Relaxed structures from a DFT study of an adatom of O on free-standing monolayer 2H-WTe2

They can include metastable forms and reference structures, such as a clean host or a free molecule. Learned potentials proposed many of the starting structures, and made any amorphous part.

A slab (OTe72W36, charge +1, net moment 1 μB), relaxed in r2SCAN+rVV10:
109
Lattice="21.2283 0 0 -10.6142 18.3843 0 0 0 20" pbc="T T F"
Te 10.59 2.054 8.076
Te 14.13 2.052 8.072
Te 17.682 2.055 8.148
Te -1.772 5.12 8.103
Te 8.82 5.116 8.11
Te 12.354 5.123 8.104
Te 15.901 5.124 8.071
Te -3.53 8.179 8.107
Te 0.021 8.157 8.11
Te 3.547 8.153 8.134
Te 10.595 8.191 8.118
Te 14.133 8.184 8.076
Te -5.298 11.228 8.09
Te -1.747 11.227 8.08
Te 1.788 11.222 8.139
Te 5.332 11.239 8.143
Te -7.04 14.298 8.111
Te 0.017 14.284 8.081
Te 3.559 14.292 8.116
Te -5.286 17.339 8.124
Te -1.754 17.358 8.075
Te 1.758 17.356 8.1
Te 5.284 17.359 8.096
Te -0.016 2.019 8.209
Te 3.512 2.003 8.197
Te 7.033 2.037 8.203
Te 1.772 5.047 8.246
Te 5.293 5.089 8.152
Te 7.07 8.172 8.167
Te 8.859 11.264 8.163
Te 12.371 11.272 8.193
Te -3.543 14.306 8.2
Te 7.111 14.321 8.207
Te 10.641 14.351 8.213
Te 8.851 17.386 8.242
Te -8.872 17.388 8.629
W 10.597 0.019 9.886
W 14.136 0.015 9.885
W 8.874 3.087 9.917
W 12.362 3.055 9.881
W 15.867 3.1 9.887
W 7.07 6.101 9.947
W 10.583 6.144 9.91
W 17.669 6.122 9.889
W -0.054 6.153 9.944
W 14.148 6.151 9.883
W -1.738 9.207 9.9
W 1.776 9.164 9.93
W 5.285 9.202 9.949
W 8.856 9.213 9.948
W 12.389 9.165 9.919
W 15.897 9.19 9.888
W -3.513 12.179 9.908
W -7 12.28 9.932
W -0.012 12.262 9.905
W 3.559 12.263 9.93
W -1.687 15.348 9.907
W 1.768 15.297 9.898
W 5.282 15.351 9.941
W -3.499 18.293 9.929
W 6.982 18.372 9.946
W -1.778 3.133 9.95
W 5.225 3.084 9.991
W 3.58 6.147 9.97
W 7.086 12.248 9.971
W 10.585 12.314 9.994
W -5.362 15.344 9.986
W 8.86 15.335 10.047
W 3.823 0.055 10.069
W 1.749 2.972 10.053
W 12.511 15.049 10.074
W 20.962 0.179 10.196
Te 7.095 2.03 11.688
Te 10.622 2.045 11.708
Te 14.12 2.058 11.691
Te 17.619 2.089 11.696
Te 1.754 5.134 11.734
Te 8.855 5.106 11.738
Te 12.376 5.109 11.674
Te 15.89 5.127 11.695
Te -1.827 5.17 11.746
Te -3.54 8.176 11.672
Te -0.007 8.188 11.738
Te 7.074 8.169 11.729
Te 10.619 8.164 11.732
Te 14.157 8.159 11.712
Te -5.265 11.18 11.723
Te -1.744 11.22 11.726
Te 1.767 11.235 11.703
Te 12.409 11.221 11.704
Te -3.475 14.268 11.667
Te 0.026 14.287 11.723
Te 3.519 14.303 11.728
Te -1.696 17.355 11.732
Te 1.755 17.367 11.674
Te 5.211 17.383 11.745
Te 5.317 5.118 11.789
Te 3.533 8.184 11.765
Te 5.297 11.235 11.756
Te 8.844 11.229 11.781
Te 7.025 14.295 11.769
O -9.924 17.9 11.801
Te 3.539 2.043 11.88
Te -0.125 2.238 11.895
Te -6.928 14.128 11.887
Te 10.619 14.317 11.87
Te -8.226 17.026 11.929
Te -5.089 17.326 11.873
Te 8.599 17.379 11.859

A slab (OTe72W36, charge +1, net moment 1 μB), relaxed in r2SCAN+rVV10:
109
Lattice="21.2283 0 0 -10.6142 18.3843 0 0 0 20" pbc="T T F"
Te 0.004 2.074 7.408
Te 17.683 2.073 7.411
Te 7.053 14.277 7.408
Te 10.637 14.278 7.411
Te -8.816 17.35 7.409
Te 5.276 17.355 7.409
Te 3.535 2.04 7.507
Te 7.079 2.042 7.469
Te 10.611 2.045 7.47
Te 14.159 2.04 7.51
Te -1.769 5.106 7.51
Te 1.774 5.114 7.463
Te 5.309 5.11 7.47
Te 8.848 5.107 7.492
Te 12.382 5.108 7.469
Te 15.914 5.117 7.461
Te -3.537 8.174 7.468
Te -0.001 8.176 7.467
Te 3.538 8.173 7.495
Te 7.076 8.166 7.47
Te 10.615 8.169 7.469
Te 14.156 8.172 7.495
Te -5.303 11.234 7.468
Te -1.766 11.236 7.494
Te 1.765 11.232 7.467
Te 5.303 11.226 7.46
Te 8.847 11.241 7.509
Te 12.388 11.223 7.462
Te -7.075 14.298 7.509
Te -3.534 14.295 7.467
Te -0.004 14.297 7.467
Te 3.542 14.301 7.511
Te -5.298 17.364 7.464
Te -1.766 17.361 7.495
Te 1.758 17.363 7.46
Te 8.846 17.363 7.565
W 0.151 0.088 9.234
W 17.544 0.082 9.236
W 8.843 15.15 9.236
W 7.063 0.007 9.279
W 10.632 0.011 9.278
W 19.458 2.998 9.26
W 1.716 3.076 9.267
W 5.332 3.078 9.277
W 8.842 3.05 9.28
W 12.36 3.077 9.276
W 15.978 3.087 9.268
W 0.034 6.147 9.275
W 3.537 6.111 9.278
W 7.065 6.132 9.28
W 10.63 6.138 9.28
W 14.149 6.111 9.279
W 17.657 6.142 9.275
W -5.287 9.204 9.28
W -1.771 9.175 9.279
W 1.751 9.2 9.279
W 5.326 9.203 9.278
W 8.845 9.165 9.276
W 12.369 9.197 9.279
W 3.539 12.218 9.274
W 14.148 12.22 9.275
W -3.552 12.263 9.28
W 0.018 12.267 9.279
W 7.034 12.292 9.267
W 10.661 12.295 9.268
W -5.275 15.34 9.275
W -1.771 15.3 9.279
W 1.737 15.341 9.274
W 5.371 15.357 9.259
W 12.329 15.35 9.261
W -7.092 18.331 9.268
W 3.546 18.327 9.267
Te 8.85 17.364 10.766
Te 3.527 2.036 11.036
Te 14.167 2.035 11.032
Te -1.769 5.091 11.032
Te 8.846 11.25 11.033
Te -7.088 14.306 11.033
Te 3.555 14.308 11.028
Te -0.005 2.043 11.104
Te 7.076 2.041 11.088
Te 10.614 2.044 11.087
Te 17.692 2.043 11.103
Te 1.77 5.103 11.086
Te 5.306 5.107 11.088
Te 8.848 5.107 11.068
Te 12.384 5.105 11.089
Te 15.918 5.107 11.088
Te -3.537 8.169 11.089
Te -0.001 8.172 11.089
Te 3.539 8.173 11.063
Te 7.077 8.17 11.087
Te 10.614 8.172 11.089
Te 14.155 8.172 11.064
Te -5.307 11.236 11.089
Te -1.766 11.236 11.065
Te 1.77 11.235 11.089
Te 5.309 11.236 11.088
Te 12.381 11.232 11.088
Te -3.538 14.297 11.09
Te 0.001 14.3 11.089
Te 7.073 14.299 11.103
Te 10.616 14.301 11.103
Te -8.847 17.358 11.104
Te -5.309 17.366 11.086
Te -1.766 17.362 11.064
Te 1.77 17.364 11.088
Te 5.306 17.36 11.103
O 8.87 17.37 12.592

A slab (OTe72W36), relaxed in HSE06:
109
Lattice="21.1208 0 0 -10.5604 18.2912 0 0 0 20" pbc="T T F"
Te 7.013 2.043 8.081
Te 10.538 2.041 8.07
Te 5.251 5.09 8.112
Te 12.302 5.096 8.07
Te 15.836 5.103 8.093
Te -3.502 8.119 8.106
Te 0.005 8.112 8.133
Te 10.538 8.149 8.081
Te 7.018 8.151 8.113
Te -5.265 11.176 8.085
Te 1.778 11.182 8.133
Te 12.332 11.175 8.084
Te -3.511 14.214 8.085
Te 0.018 14.216 8.107
Te 10.577 14.234 8.147
Te -8.798 17.257 8.147
Te -5.272 17.267 8.084
Te 1.739 17.268 8.093
Te -0.03 1.985 8.211
Te 17.585 2.005 8.218
Te 1.738 5.06 8.155
Te 8.772 5.098 8.219
Te 14.084 8.142 8.221
Te 5.287 11.208 8.155
Te 7.066 14.277 8.211
Te -1.769 17.266 8.221
Te 5.297 17.303 8.217
Te 3.479 2.028 8.304
Te 14.07 2.038 8.258
Te -1.762 5.026 8.344
Te 3.513 8.134 8.285
Te -1.744 11.169 8.255
Te 8.783 11.217 8.305
Te -7.052 14.234 8.302
Te 3.567 14.257 8.344
Te 8.759 17.299 8.683
W 6.944 0.06 9.922
W 10.631 0.066 9.92
W 8.78 2.949 9.915
W 5.377 3.113 9.949
W 12.189 3.125 9.916
W 14.059 6.003 9.92
W 6.929 6.162 9.943
W 10.637 6.165 9.915
W 8.793 9.031 9.95
W -5.173 9.207 9.932
W 12.22 9.199 9.922
W 14.097 12.04 9.942
W -3.613 12.248 9.939
W -1.759 15.119 9.932
W -5.138 15.306 9.942
W 1.616 3.108 10.024
W 15.905 3.174 9.97
W 3.508 5.979 9.979
W 0.106 6.159 9.999
W 17.473 6.168 9.968
W -1.758 9.028 9.962
W 1.652 9.208 9.978
W 5.377 9.216 9.98
W 3.519 12.072 9.999
W 10.719 12.242 9.963
W 0.103 12.252 9.962
W 6.916 12.29 10.025
W 1.635 15.318 9.969
W 12.207 15.309 10.026
W -7.002 18.13 9.963
W 3.444 18.173 9.971
W 0.29 0.074 10.103
W 19.341 2.884 10.082
W 8.881 14.955 10.103
W 5.413 15.343 10.083
W 17.294 0.177 10.193
Te 14.021 2.067 11.633
Te 8.793 5.085 11.624
Te 14.077 8.137 11.621
Te -6.987 14.196 11.638
Te -1.768 17.275 11.622
Te 3.537 2.022 11.653
Te -1.782 5.108 11.691
Te 3.515 8.133 11.672
Te -1.762 11.179 11.651
Te 8.818 11.169 11.653
Te 3.486 14.232 11.691
Te 7.046 2.035 11.772
Te 10.533 2.049 11.758
Te 1.762 5.092 11.849
Te 5.286 5.081 11.801
Te 12.293 5.097 11.758
Te 15.784 5.145 11.806
Te -3.53 8.145 11.8
Te -0.01 8.143 11.826
Te 7.044 8.125 11.801
Te 10.561 8.124 11.772
Te 12.362 11.126 11.795
Te -5.26 11.166 11.787
Te 1.744 11.18 11.826
Te 5.271 11.171 11.849
Te -3.5 14.215 11.788
Te -0.018 14.227 11.8
Te -5.214 17.265 11.795
Te 1.676 17.292 11.806
Te -0.004 2.031 11.929
Te 17.474 2.205 11.92
Te 10.683 14.068 11.919
Te 7.039 14.232 11.93
Te 9.371 16.946 11.927
Te -8.601 17.249 11.919
Te 5.067 17.299 11.921
O 7.731 17.892 11.873

A slab (OTe72W36, charge -1, net moment 1 μB), relaxed in r2SCAN+rVV10:
109
Lattice="21.2283 0 0 -10.6142 18.3843 0 0 0 20" pbc="T T F"
Te 0.008 2.092 7.408
Te 17.694 2.064 7.435
Te 7.029 14.263 7.403
Te 5.289 17.347 7.434
Te 7.076 2.043 7.486
Te 10.615 2.042 7.488
Te 1.774 5.124 7.479
Te 5.306 5.109 7.491
Te 8.847 5.106 7.537
Te 12.384 5.106 7.488
Te 15.919 5.112 7.478
Te -3.537 8.174 7.482
Te -0.004 8.178 7.484
Te 3.53 8.174 7.531
Te 7.074 8.171 7.491
Te 10.613 8.172 7.487
Te 14.153 8.169 7.535
Te -5.305 11.231 7.494
Te -1.769 11.233 7.532
Te 1.76 11.233 7.484
Te 5.292 11.22 7.48
Te 8.83 11.247 7.549
Te 12.384 11.231 7.49
Te -7.059 14.29 7.515
Te -3.534 14.298 7.493
Te -0.003 14.294 7.482
Te 10.641 14.292 7.468
Te -8.816 17.347 7.457
Te -5.3 17.363 7.492
Te -1.766 17.362 7.535
Te 1.762 17.36 7.479
Te 3.523 2.049 7.551
Te 14.166 2.033 7.553
Te -1.769 5.103 7.556
Te 3.539 14.299 7.557
Te 8.872 17.346 7.632
W 7.053 0.023 9.301
W 10.65 0.017 9.301
W 17.542 0.083 9.264
W 0.173 0.162 9.273
W 8.844 3.024 9.302
W 19.473 2.975 9.285
W 1.685 3.107 9.292
W 5.344 3.084 9.299
W 12.35 3.083 9.299
W 15.997 3.092 9.291
W 3.535 6.102 9.3
W 7.046 6.146 9.301
W 10.648 6.148 9.301
W 14.154 6.088 9.3
W 0.049 6.161 9.297
W 17.64 6.157 9.297
W -5.272 9.201 9.301
W -1.773 9.157 9.301
W 1.731 9.213 9.301
W 5.326 9.206 9.3
W 8.845 9.154 9.299
W 12.352 9.202 9.301
W 3.532 12.195 9.298
W 14.155 12.231 9.299
W -3.561 12.269 9.301
W 0.028 12.275 9.301
W 6.995 12.307 9.293
W 10.655 12.288 9.294
W 8.771 15.092 9.272
W -8.837 15.33 9.289
W -5.282 15.327 9.299
W -1.76 15.283 9.301
W 1.716 15.347 9.298
W 5.39 15.351 9.286
W -7.083 18.331 9.294
W 3.552 18.301 9.291
Te 8.873 17.345 10.764
Te 3.517 2.047 11.04
Te 14.172 2.03 11.036
Te -1.769 5.091 11.032
Te 8.829 11.253 11.042
Te 3.549 14.305 11.032
Te 7.074 2.043 11.116
Te 10.618 2.041 11.113
Te 17.703 2.036 11.128
Te 1.77 5.117 11.116
Te 5.304 5.107 11.11
Te 8.847 5.106 11.066
Te 12.386 5.104 11.113
Te 15.923 5.103 11.115
Te -3.537 8.17 11.118
Te -0.005 8.174 11.116
Te 3.53 8.173 11.07
Te 7.074 8.173 11.11
Te 10.612 8.174 11.115
Te 14.152 8.168 11.067
Te -5.308 11.232 11.107
Te -1.768 11.233 11.07
Te 1.763 11.235 11.116
Te 5.297 11.227 11.116
Te 12.379 11.237 11.107
Te -7.068 14.295 11.076
Te -3.536 14.299 11.109
Te 0 14.296 11.119
Te 10.627 14.307 11.106
Te -8.837 17.351 11.118
Te -5.308 17.364 11.106
Te -1.766 17.363 11.067
Te 1.772 17.361 11.116
Te 5.318 17.353 11.13
Te 0.001 2.07 11.161
Te 7.045 14.281 11.166
O 8.83 17.363 12.597

A slab (OTe72W36, charge -1, net moment 1 μB), relaxed in r2SCAN+rVV10:
109
Lattice="21.2283 0 0 -10.6142 18.3843 0 0 0 20" pbc="T T F"
Te 7.042 2.048 8.085
Te 10.583 2.05 8.081
Te 5.264 5.101 8.128
Te 8.806 5.121 8.139
Te 12.352 5.125 8.068
Te 15.904 5.147 8.104
Te 0.012 8.149 8.149
Te -3.522 8.17 8.105
Te 7.049 8.187 8.114
Te 10.585 8.19 8.083
Te 14.15 8.193 8.128
Te -5.276 11.232 8.076
Te 1.796 11.239 8.131
Te 12.398 11.231 8.071
Te -3.507 14.28 8.078
Te 0.034 14.289 8.113
Te 10.653 14.306 8.13
Te -8.777 17.305 8.063
Te -5.272 17.346 8.085
Te -1.763 17.349 8.135
Te 1.755 17.358 8.094
Te 3.482 2.007 8.228
Te 14.125 2.049 8.177
Te 17.637 2.064 8.191
Te -1.78 5.094 8.203
Te 1.737 5.059 8.162
Te 3.531 8.166 8.198
Te -1.738 11.228 8.162
Te 5.32 11.264 8.158
Te 8.83 11.283 8.227
Te -7.065 14.291 8.218
Te 7.114 14.365 8.199
Te 5.325 17.405 8.215
Te -0.089 1.97 8.285
Te 3.601 14.335 8.269
Te 8.834 17.423 8.652
W 7.062 0.021 9.899
W 10.632 0.023 9.9
W 8.813 3.031 9.895
W 5.333 3.07 9.932
W 12.298 3.115 9.895
W 15.895 3.166 9.946
W 14.108 6.124 9.891
W 7.017 6.157 9.922
W 10.625 6.162 9.891
W 17.646 6.176 9.94
W 8.832 9.143 9.925
W -5.263 9.225 9.901
W -1.77 9.157 9.933
W 12.339 9.219 9.892
W 14.181 12.147 9.909
W -3.555 12.273 9.91
W 0.055 12.274 9.936
W 10.735 12.277 9.932
W -5.192 15.339 9.913
W -1.758 15.262 9.908
W 1.714 15.372 9.949
W -7.034 18.237 9.939
W 1.684 3.071 10.006
W 19.317 3.092 10.039
W 0.021 6.133 9.974
W 3.508 6.077 9.96
W 1.737 9.225 9.954
W 5.342 9.223 9.956
W 3.542 12.2 9.976
W 7.01 12.34 9.997
W 12.352 15.363 9.986
W 3.457 18.331 9.953
W 8.949 15.07 10.071
W 5.403 15.398 10.057
W -10.209 18.313 10.072
W 17.395 0.216 10.165
Te 3.54 1.994 11.692
Te 7.076 2.037 11.728
Te 10.579 2.058 11.708
Te 14.074 2.082 11.673
Te 5.298 5.094 11.747
Te 8.831 5.11 11.663
Te 12.347 5.131 11.711
Te 15.852 5.195 11.738
Te -3.552 8.196 11.742
Te 3.533 8.168 11.715
Te 10.612 8.17 11.718
Te 14.142 8.19 11.656
Te -5.275 11.222 11.734
Te -1.761 11.238 11.689
Te 8.869 11.237 11.676
Te 12.431 11.185 11.744
Te -7.003 14.251 11.652
Te -3.501 14.279 11.739
Te -0.005 14.297 11.748
Te 3.521 14.309 11.721
Te -5.216 17.339 11.742
Te -1.765 17.357 11.664
Te -0.097 1.998 11.796
Te 1.753 5.093 11.802
Te -1.805 5.175 11.765
Te -0.006 8.18 11.759
Te 7.076 8.166 11.752
Te 1.762 11.236 11.78
Te 5.307 11.231 11.796
Te 1.692 17.381 11.767
O 7.826 18.042 11.789
Te 17.525 2.268 11.888
Te 10.76 14.146 11.867
Te 7.094 14.321 11.885
Te 9.455 17.048 11.917
Te -8.582 17.282 11.937
Te 5.108 17.401 11.883

A slab (OTe72W36, charge -2), relaxed in r2SCAN+rVV10:
109
Lattice="21.2283 0 0 -10.6142 18.3843 0 0 0 20" pbc="T T F"
Te -0.004 2.146 7.369
Te 7.051 2.04 7.546
Te 10.607 2.043 7.54
Te 17.705 2.071 7.488
Te 1.766 5.138 7.543
Te 5.289 5.107 7.546
Te 12.38 5.105 7.548
Te 15.92 5.119 7.526
Te -3.536 8.184 7.535
Te -0.007 8.193 7.53
Te 10.607 8.167 7.532
Te 1.758 11.246 7.543
Te 5.293 11.233 7.532
Te -7.05 14.277 7.524
Te -0.003 14.305 7.531
Te 7.048 14.282 7.458
Te 10.64 14.254 7.492
Te -5.329 17.368 7.537
Te 1.763 17.369 7.535
Te 5.305 17.357 7.488
Te 14.174 2.039 7.61
Te 3.479 2.052 7.608
Te -1.772 5.11 7.625
Te 8.836 5.103 7.596
Te 3.524 8.189 7.581
Te 7.064 8.172 7.551
Te 14.152 8.168 7.59
Te -5.31 11.233 7.552
Te -1.769 11.243 7.583
Te 8.822 11.241 7.611
Te 12.385 11.225 7.562
Te -3.546 14.31 7.566
Te 3.547 14.312 7.612
Te -8.882 17.305 7.595
Te -1.777 17.37 7.586
Te 8.918 17.364 7.709
W 17.554 0.089 9.316
W 0.152 0.346 9.33
W 19.514 2.957 9.338
W 1.606 3.11 9.346
W 16.009 3.107 9.343
W 6.986 12.325 9.346
W 10.644 12.295 9.349
W 8.814 15.064 9.33
W 12.393 15.172 9.345
W 5.404 15.363 9.338
W -7.087 18.331 9.347
W 3.559 18.307 9.343
W 7.035 0.013 9.354
W 10.643 0.024 9.353
W 8.834 3.017 9.355
W 5.313 3.084 9.353
W 12.344 3.078 9.351
W 3.532 6.127 9.354
W 7.031 6.143 9.355
W 14.159 6.088 9.354
W 0.048 6.192 9.351
W 10.641 6.156 9.355
W 17.626 6.174 9.35
W 8.848 9.14 9.353
W -5.272 9.201 9.355
W -1.769 9.168 9.354
W 1.725 9.22 9.354
W 5.314 9.22 9.354
W 12.343 9.181 9.355
W 3.537 12.208 9.351
W -7.062 12.265 9.353
W -3.56 12.264 9.355
W 0.021 12.291 9.354
W -5.329 15.334 9.352
W -1.751 15.299 9.354
W 1.716 15.354 9.35
Te 8.926 17.36 10.792
Te 3.473 2.05 11.09
Te 14.181 2.035 11.084
Te -1.773 5.098 11.068
Te 8.836 5.103 11.114
Te 3.525 8.189 11.128
Te 14.153 8.166 11.12
Te -1.769 11.243 11.126
Te 8.82 11.247 11.088
Te 12.382 11.231 11.144
Te -3.548 14.312 11.142
Te 3.557 14.319 11.081
Te -8.896 17.311 11.093
Te -1.776 17.37 11.122
Te 7.049 2.039 11.162
Te 10.611 2.042 11.167
Te 17.715 2.041 11.179
Te 1.761 5.13 11.159
Te 5.287 5.105 11.163
Te 12.383 5.102 11.16
Te 15.925 5.108 11.173
Te -3.535 8.18 11.173
Te -0.008 8.189 11.177
Te 7.064 8.175 11.158
Te 10.606 8.169 11.177
Te -5.312 11.235 11.157
Te 1.761 11.248 11.163
Te 5.297 11.24 11.169
Te -7.058 14.282 11.177
Te 0.001 14.307 11.175
Te 7.061 14.297 11.218
Te 10.627 14.27 11.195
Te -5.336 17.368 11.166
Te 1.774 17.37 11.164
Te 5.335 17.364 11.179
Te -0.014 2.123 11.307
O 8.851 17.364 12.631

A slab (OTe72W36, charge -2), relaxed in r2SCAN+rVV10:
109
Lattice="21.2283 0 0 -10.6142 18.3843 0 0 0 20" pbc="T T F"
Te 17.631 2.056 7.919
Te 12.34 5.11 7.922
Te 15.898 5.123 7.945
Te -1.778 5.173 7.89
Te -3.551 8.197 7.907
Te 14.119 8.188 7.943
Te -5.306 11.245 7.922
Te -1.749 11.242 7.945
Te 1.791 11.237 7.95
Te -3.522 14.291 7.946
Te 0.023 14.293 7.942
Te 1.775 17.358 7.939
Te 5.32 17.358 7.944
Te 7.016 2.034 7.992
Te 10.571 2.041 7.95
Te 14.111 2.028 7.968
Te 1.751 5.07 7.988
Te 5.25 5.06 8.026
Te 8.794 5.101 7.999
Te 0.01 8.165 7.977
Te 3.539 8.155 8.006
Te 7.05 8.162 7.982
Te 10.577 8.179 7.962
Te 5.325 11.247 7.987
Te 8.839 11.267 8.044
Te 12.357 11.251 7.955
Te -7.072 14.306 8.045
Te 3.577 14.31 8.019
Te 10.617 14.332 8.027
Te 7.126 14.353 8.014
Te -5.274 17.336 7.975
Te -1.76 17.352 7.972
Te 3.452 1.946 8.142
Te -8.818 17.329 8.069
Te -0.101 2.018 8.197
Te 8.994 17.489 8.302
W 12.328 3.087 9.738
W 15.898 3.066 9.731
W 14.098 6.132 9.721
W -3.525 6.18 9.715
W -5.307 9.21 9.717
W -1.794 9.2 9.73
W 12.35 9.211 9.75
W -3.533 12.249 9.737
W 0.028 12.26 9.747
W -1.745 15.281 9.75
W 0.025 18.382 9.747
W 17.514 0.103 9.806
W 5.282 3.026 9.836
W 8.811 3.033 9.772
W 19.211 3.258 9.759
W -0.021 6.114 9.772
W 3.488 6.115 9.809
W 7.022 6.133 9.794
W 10.61 6.132 9.754
W 1.767 9.222 9.768
W 5.315 9.206 9.789
W 8.819 9.166 9.784
W 3.539 12.229 9.778
W 14.163 12.182 9.755
W 7.038 12.309 9.81
W 10.661 12.286 9.812
W -5.214 15.322 9.791
W 1.751 15.339 9.757
W 5.357 15.37 9.803
W 3.534 18.335 9.755
W -3.518 18.37 9.778
W 1.687 3.152 9.88
W 8.87 15.241 9.882
W 12.38 15.288 9.875
W -6.997 18.166 9.893
W 0.403 0.061 10.079
Te 14.112 2.049 11.51
Te 8.828 5.1 11.547
Te 12.368 5.11 11.549
Te 15.895 5.139 11.494
Te -3.563 8.192 11.528
Te -0.024 8.189 11.533
Te 14.144 8.174 11.509
Te -5.279 11.204 11.546
Te -1.758 11.23 11.527
Te 3.539 14.309 11.54
Te -1.721 17.338 11.54
Te 8.821 17.462 11.532
Te 3.458 1.949 11.593
Te 7.07 2.021 11.601
Te 10.603 2.037 11.551
Te 17.586 2.113 11.606
Te -0.241 2.254 11.57
Te 5.265 5.087 11.605
Te -1.834 5.216 11.602
Te 3.522 8.185 11.572
Te 7.057 8.166 11.596
Te 10.606 8.164 11.561
Te 1.763 11.242 11.578
Te 5.297 11.24 11.599
Te 8.839 11.238 11.56
Te 12.399 11.206 11.587
Te -6.978 14.19 11.562
Te -3.48 14.252 11.57
Te 0.018 14.287 11.558
Te 1.767 17.365 11.564
Te 5.265 17.379 11.635
Te 1.722 5.16 11.655
Te 7.059 14.318 11.655
Te 10.631 14.27 11.685
Te -5.135 17.3 11.653
Te -8.379 17.003 11.928
O -9.739 18.36 12.11

A slab (OTe72W36, charge -2), relaxed in r2SCAN+rVV10:
109
Lattice="21.2283 0 0 -10.6142 18.3843 0 0 0 20" pbc="T T F"
Te -8.771 17.295 8.01
Te 7.026 2.044 8.078
Te 10.574 2.049 8.07
Te 5.247 5.094 8.126
Te 8.794 5.121 8.14
Te 12.342 5.13 8.056
Te 15.901 5.154 8.105
Te -3.522 8.173 8.097
Te 7.044 8.189 8.113
Te 10.579 8.198 8.077
Te 14.145 8.202 8.119
Te -5.271 11.236 8.063
Te 1.804 11.238 8.126
Te 12.4 11.24 8.061
Te -3.496 14.274 8.062
Te 0.044 14.288 8.105
Te 10.663 14.321 8.126
Te -5.262 17.334 8.067
Te -1.76 17.345 8.129
Te 1.761 17.357 8.084
Te 14.109 2.052 8.165
Te 17.614 2.083 8.174
Te 1.728 5.04 8.163
Te -1.783 5.109 8.171
Te 0.015 8.141 8.152
Te 3.531 8.16 8.201
Te -1.73 11.227 8.152
Te 5.327 11.27 8.16
Te 8.836 11.298 8.233
Te -7.061 14.299 8.234
Te 7.127 14.384 8.205
Te 5.335 17.412 8.218
Te -0.137 1.964 8.32
Te 3.457 1.972 8.254
Te 3.609 14.337 8.264
Te 8.873 17.451 8.669
W 7.06 0.014 9.889
W 10.638 0.021 9.888
W 8.803 3.022 9.886
W 5.328 3.067 9.929
W 12.287 3.12 9.883
W 15.871 3.161 9.937
W 14.093 6.133 9.878
W -3.563 6.181 9.931
W 6.999 6.157 9.919
W 10.621 6.167 9.882
W 8.828 9.147 9.921
W -5.263 9.232 9.889
W -1.77 9.163 9.924
W 12.335 9.229 9.883
W 14.188 12.134 9.901
W -3.548 12.272 9.899
W 0.061 12.272 9.928
W 10.753 12.288 9.932
W -5.159 15.343 9.904
W -1.752 15.253 9.897
W 1.721 15.372 9.941
W -7.034 18.151 9.935
W 3.452 18.338 9.944
W 1.649 3.073 10.015
W 19.25 3.147 10.031
W 0.008 6.119 9.973
W 3.498 6.07 9.961
W 1.742 9.227 9.951
W 5.342 9.226 9.955
W 3.545 12.204 9.973
W 7.013 12.354 9.998
W -8.877 15.402 9.989
W 8.968 15.077 10.073
W 5.401 15.401 10.057
W -10.115 18.295 10.068
W 17.4 0.242 10.157
Te 8.823 5.108 11.647
Te 14.14 8.196 11.642
Te -6.992 14.254 11.627
Te -1.76 17.352 11.648
Te 3.523 1.955 11.667
Te 7.066 2.031 11.72
Te 10.572 2.057 11.696
Te 14.057 2.085 11.664
Te 5.285 5.085 11.746
Te 12.34 5.135 11.701
Te 15.847 5.205 11.716
Te -3.553 8.201 11.729
Te -0.007 8.177 11.747
Te 3.531 8.165 11.711
Te 7.073 8.166 11.748
Te 10.61 8.175 11.709
Te -5.267 11.224 11.726
Te -1.756 11.238 11.679
Te 8.877 11.249 11.668
Te 12.438 11.189 11.742
Te -3.488 14.271 11.734
Te 0.002 14.296 11.737
Te 3.524 14.312 11.718
Te -5.199 17.325 11.744
O 7.843 18.051 11.743
Te -0.168 1.98 11.758
Te 1.74 5.08 11.81
Te -1.814 5.191 11.784
Te 1.765 11.237 11.775
Te 5.311 11.238 11.793
Te 1.696 17.382 11.758
Te 17.495 2.283 11.889
Te 10.774 14.157 11.873
Te 7.105 14.342 11.883
Te 9.5 17.085 11.883
Te 5.115 17.414 11.873
Te -8.553 17.272 11.99
